Relaxed surfaces of BaYSr2La2Te6 (P-4m2)

Miller indices refer to the conventional cell with roughly a = 6.5 Å, c = 19.6 Å. A slab's termination, or an adsorbate's site, needn't be the most stable one. Unless it was free, the lattice is the bulk crystal's, which may come from another functional.

A (001) slab with Ba2Te2 beyond the crystal's formula (Ba4La4Sr4Te14Y2), relaxed in r2SCAN+rVV10:
28
Lattice="6.5475 0 0 0 6.5475 0 0 0 35.8916" pbc="T T F"
Te 3.274 0 7.826
Ba 3.274 3.274 8.098
Ba 0 0 8.155
Te 0 3.274 8.468
Sr 3.274 0 11.367
Te 0 0 11.517
Te 3.274 3.274 11.47
Y 0 3.274 11.566
Te 0 3.274 14.635
Te 3.274 0 14.695
Sr 3.274 3.274 14.709
La 0 0 14.768
Te 0 0 17.946
La 0 3.274 17.899
Te 3.274 3.274 17.946
La 3.274 0 17.992
La 0 0 21.123
Te 0 3.274 21.196
Sr 3.274 3.274 21.183
Te 3.274 0 21.257
Y 3.274 0 24.326
Te 0 0 24.375
Te 3.274 3.274 24.422
Sr 0 3.274 24.525
Te 3.274 0 27.423
Ba 0 0 27.736
Ba 3.274 3.274 27.793
Te 0 3.274 28.065

A (001) slab with Ba2Te4 beyond the crystal's formula (Ba6La8Sr8Te28Y4), relaxed in r2SCAN+rVV10:
54
Lattice="9.2595 0 0 0 9.2595 0 0 0 35.8916" pbc="T T F"
Ba 4.63 0 7.883
Te 6.988 2.272 7.916
Ba 0 4.63 7.883
Te 2.272 6.988 7.916
Ba 4.63 4.63 8.073
Te 2.246 2.246 8.556
Te 7.013 7.013 8.556
Sr 6.979 2.281 11.158
Sr 2.281 6.979 11.158
Te 4.63 0 11.439
Y 2.283 2.283 11.446
Te 0 4.63 11.439
Y 6.976 6.976 11.446
Te 0 0 11.578
Te 4.63 4.63 11.551
Te 2.316 2.316 14.619
Te 6.943 6.943 14.619
Sr 4.63 0 14.678
Te 6.942 2.317 14.656
Sr 0 4.63 14.678
Te 2.317 6.942 14.656
La 0 0 14.799
La 4.63 4.63 14.798
Te 4.63 0 17.946
La 2.315 2.315 17.942
La 6.944 2.315 17.949
Te 0 4.63 17.946
Te 4.63 4.63 17.94
La 2.315 6.944 17.949
La 6.945 6.945 17.942
Te 0 0 17.952
La 0 0 21.094
La 4.63 4.63 21.092
Sr 4.63 0 21.214
Te 2.313 2.313 21.236
Sr 0 4.63 21.214
Te 6.947 6.947 21.236
Te 6.946 2.314 21.272
Te 2.314 6.946 21.272
Te 0 0 24.341
Te 4.63 4.63 24.314
Y 6.913 2.346 24.445
Y 2.346 6.913 24.445
Te 4.63 0 24.452
Te 0 4.63 24.452
Sr 2.349 2.349 24.734
Sr 6.91 6.91 24.734
Te 6.876 2.384 27.335
Te 2.384 6.876 27.335
Ba 0 0 27.818
Ba 4.63 0 28.008
Te 2.358 2.358 27.975
Ba 0 4.63 28.008
Te 6.901 6.901 27.975

A (001) slab with La4Sr2Te6 beyond the crystal's formula (Ba2La8Sr6Te18Y2), relaxed in r2SCAN+rVV10:
36
Lattice="6.5475 0 0 0 6.5475 0 0 0 42.121" pbc="T T F"
Te 3.274 0 7.894
Te 0 3.274 7.859
Sr 3.274 3.274 8.018
La 0 0 8.239
La 3.274 0 11.245
La 0 3.274 11.192
Te 3.274 3.274 11.223
Te 0 0 11.283
La 0 0 14.409
Te 0 3.274 14.491
Sr 3.274 3.274 14.465
Te 3.274 0 14.583
Te 0 0 17.658
Y 3.274 0 17.7
Te 3.274 3.274 17.683
Sr 0 3.274 17.818
Te 3.274 0 20.837
Ba 0 0 21.061
Ba 3.274 3.274 21.061
Te 0 3.274 21.284
Sr 3.274 0 24.303
Y 0 3.274 24.421
Te 3.274 3.274 24.439
Te 0 0 24.463
Te 0 3.274 27.539
Te 3.274 0 27.63
La 0 0 27.712
Sr 3.274 3.274 27.656
Te 0 0 30.838
La 3.274 0 30.929
La 0 3.274 30.876
Te 3.274 3.274 30.898
La 0 0 33.882
Sr 3.274 3.274 34.103
Te 0 3.274 34.227
Te 3.274 0 34.262

A (001) slab with La8Sr8Te20Y2 beyond the crystal's formula (Ba4La16Sr16Te44Y6), relaxed in r2SCAN+rVV10:
86
Lattice="9.2595 0 0 0 9.2595 0 0 0 48.5715" pbc="T T F"
Te 4.432 0.198 7.779
Te 0.198 4.432 7.779
Sr 6.945 2.315 7.891
Sr 2.315 6.945 7.891
Te 0.14 0.14 8.065
Te 4.49 4.49 8.065
Y 2.315 2.315 8.25
Sr 9.23 4.66 11.029
Sr 4.66 9.23 11.029
Te 6.945 2.315 11.247
La 4.656 4.656 11.244
Te 2.315 6.945 11.247
Te 6.945 6.945 11.205
La 9.233 9.233 11.244
Te 2.315 2.315 11.277
Te 4.627 0.003 14.385
Te 0.003 4.627 14.385
Te 4.631 4.631 14.435
Te 9.258 9.258 14.435
La 2.315 2.315 14.527
La 6.945 2.315 14.545
La 2.315 6.945 14.545
La 6.945 6.945 14.475
La 0 0 17.61
La 4.63 4.63 17.61
Sr 9.258 4.631 17.662
Te 6.945 6.945 17.745
Sr 4.631 9.258 17.662
Te 2.315 2.315 17.763
Te 6.945 2.315 17.82
Te 2.315 6.945 17.819
Te 0 -0.001 20.882
Te 4.63 0.001 20.899
Y 6.945 2.315 20.906
Te -0.001 4.629 20.899
Te 4.63 4.63 20.882
Y 2.315 6.945 20.905
Sr 6.945 6.945 21.043
Sr 2.315 2.315 21.056
Te 6.945 2.315 24.047
Te 2.315 6.945 24.044
Ba 0 0 24.286
Ba 4.63 0 24.286
Ba 0 4.63 24.286
Ba 4.63 4.63 24.286
Te 2.315 2.315 24.527
Te 6.945 6.945 24.524
Sr 6.945 2.315 27.528
Sr 2.315 6.945 27.515
Te 0 0.001 27.689
Te 4.63 -0.001 27.672
Y 2.315 2.315 27.667
Te -0.001 4.63 27.672
Te 4.63 4.629 27.689
Y 6.945 6.945 27.665
Te 2.315 2.315 30.752
Te 6.945 2.315 30.827
Te 2.315 6.945 30.808
Te 6.945 6.945 30.752
Sr 4.631 0.001 30.91
Sr 9.258 4.629 30.91
La 0 0 30.962
La 4.63 4.63 30.962
La 2.315 2.315 34.026
La 2.315 6.945 34.045
La 6.945 6.945 34.026
Te 9.258 0.002 34.137
La 6.945 2.315 34.096
Te 4.631 4.628 34.137
Te 0.003 4.633 34.186
Te 4.627 9.256 34.186
La 9.233 0.026 37.328
Te 2.315 2.315 37.324
La 4.656 4.604 37.328
Te 2.315 6.945 37.295
Te 6.945 6.945 37.324
Te 6.945 2.315 37.367
Sr 4.66 0.03 37.543
Sr 9.23 4.6 37.543
Y 2.315 6.945 40.322
Te 4.49 4.769 40.506
Te 0.14 9.12 40.506
Sr 2.315 2.315 40.681
Sr 6.945 6.945 40.68
Te 0.198 4.828 40.792
Te 4.432 9.061 40.792
